Relaxed surfaces of Zr3C2Ge2 (R-3m)

Miller indices refer to the conventional cell with roughly a = 3.3 Å, c = 36.0 Å. A slab's termination, or an adsorbate's site, needn't be the most stable one. Unless it was free, the lattice is the bulk crystal's, which may come from another functional.

A (0001) slab (4 C, 4 Ge and 6 Zr atoms), relaxed in PBEsol:
14
Lattice="3.2742 0 0 0 5.671 0 0 0 24.5619" pbc="T T F"
Ge 1.631 1.849 7.376
Ge 3.268 3.818 7.41
Zr 1.631 4.713 9.635
Zr 3.268 1.917 9.744
C 3.268 0.005 10.856
C 1.631 2.866 10.914
Zr 1.631 0.962 12.286
Zr 3.268 3.798 12.286
C 3.268 1.919 13.715
C 1.631 4.729 13.657
Zr 3.268 0.007 14.827
Zr 1.631 2.882 14.936
Ge 1.631 0.075 17.195
Ge 3.268 3.777 17.161
